Relaxed structures: Fm-3m NdTe(100) on Fm-3m Ir(111)

3 cells of NdTe(100) on 10 of Ir(111), with [011] along [1-21]; the film is strained by +4.7% and +0.8% in the plane and −0.6% along its normal. The learned potential PET-MAD placed the film on the substrate, for up to three pairs of terminations. DFT then relaxed up to 6 Å on each side of the interface, with the rest of the substrate held and the rest of the film rigid, and the same atoms of each slab alone.

The interface (60 Ir, 12 Nd and 12 Te atoms), relaxed in r2SCAN+rVV10:
84
Lattice="0 4.694 0 -13.5503 0 0 0 0 38.4" pbc="T T F"
Ir -12.191 0.781 7.374
Ir -9.481 0.781 7.374
Ir -6.771 0.781 7.374
Ir -4.061 0.781 7.374
Ir -1.351 0.781 7.374
Ir -13.546 3.128 7.374
Ir -10.836 3.128 7.374
Ir -8.126 3.128 7.374
Ir -5.416 3.128 7.374
Ir -2.706 3.128 7.374
Ir -13.548 1.563 9.538
Ir -10.838 1.563 9.538
Ir -8.127 1.563 9.538
Ir -5.417 1.563 9.538
Ir -2.707 1.563 9.538
Ir -12.193 3.91 9.538
Ir -9.482 3.91 9.538
Ir -6.772 3.91 9.538
Ir -4.062 3.91 9.538
Ir -1.352 3.91 9.538
Ir -10.84 0 11.74
Ir -8.13 0 11.74
Ir -5.42 0 11.74
Ir -2.71 0 11.74
Ir 0 0 11.74
Ir -12.195 2.347 11.74
Ir -9.485 2.347 11.74
Ir -6.775 2.347 11.74
Ir -4.065 2.347 11.74
Ir -1.355 2.347 11.74
Ir -12.194 0.774 13.957
Ir -9.492 0.779 13.96
Ir -6.769 0.775 13.955
Ir -4.07 0.775 13.955
Ir -1.347 0.779 13.96
Ir -10.838 3.135 13.965
Ir -8.133 3.133 13.97
Ir -5.419 3.132 13.961
Ir -2.706 3.132 13.97
Ir -0.001 3.134 13.965
Ir -8.124 1.544 16.117
Ir -2.715 1.544 16.116
Ir -13.539 1.572 16.14
Ir -10.85 1.571 16.139
Ir -5.42 1.587 16.142
Ir -12.194 3.882 16.207
Ir -9.479 3.926 16.201
Ir -6.79 3.901 16.188
Ir -4.049 3.902 16.187
Ir -1.36 3.926 16.2
Ir -9.478 2.311 18.294
Ir -1.361 2.31 18.296
Ir -5.419 4.692 18.318
Ir -10.829 0.006 18.367
Ir -0.011 0.006 18.363
Ir -6.769 2.327 18.36
Ir -4.069 2.325 18.353
Ir -12.195 2.366 18.5
Ir -8.122 4.693 18.486
Ir -2.717 4.692 18.491
Nd -5.397 3.217 20.839
Te -12.174 0.95 20.903
Nd -9.947 3.323 20.861
Nd -0.852 3.318 20.861
Te -7.677 0.918 21.003
Te -3.119 0.915 21.01
Nd -12.172 0.809 24.041
Nd -7.667 0.793 24.108
Nd -3.129 0.792 24.113
Te -9.919 3.149 24.149
Te -5.398 3.14 24.142
Te -0.876 3.149 24.149
Te -12.167 0.795 27.217
Te -7.65 0.795 27.217
Te -3.134 0.795 27.217
Nd -9.91 3.142 27.354
Nd -5.393 3.142 27.354
Nd -0.877 3.142 27.354
Nd -12.159 0.784 30.289
Nd -7.642 0.784 30.289
Nd -3.126 0.784 30.289
Te -9.901 3.129 30.682
Te -5.384 3.129 30.682
Te -0.867 3.129 30.682

The strained slab of Fm-3m NdTe(100) alone (12 Nd and 12 Te atoms), relaxed in r2SCAN+rVV10:
24
Lattice="0 4.694 0 -13.5503 0 0 0 0 23.04" pbc="T T F"
Te -12.159 0.777 6.616
Te -7.642 0.777 6.616
Te -3.126 0.777 6.615
Nd -9.9 3.125 7.067
Nd -5.384 3.125 7.067
Nd -0.867 3.125 7.067
Nd -12.16 0.784 9.854
Nd -7.643 0.784 9.853
Nd -3.127 0.784 9.853
Te -9.902 3.132 10.083
Te -5.385 3.132 10.083
Te -0.868 3.132 10.083
Te -12.159 0.798 13.065
Te -7.642 0.798 13.065
Te -3.125 0.798 13.065
Nd -9.902 3.145 13.201
Nd -5.385 3.145 13.201
Nd -0.868 3.145 13.201
Nd -12.151 0.787 16.137
Nd -7.634 0.787 16.137
Nd -3.117 0.787 16.137
Te -9.892 3.132 16.53
Te -5.376 3.132 16.53
Te -0.859 3.132 16.53
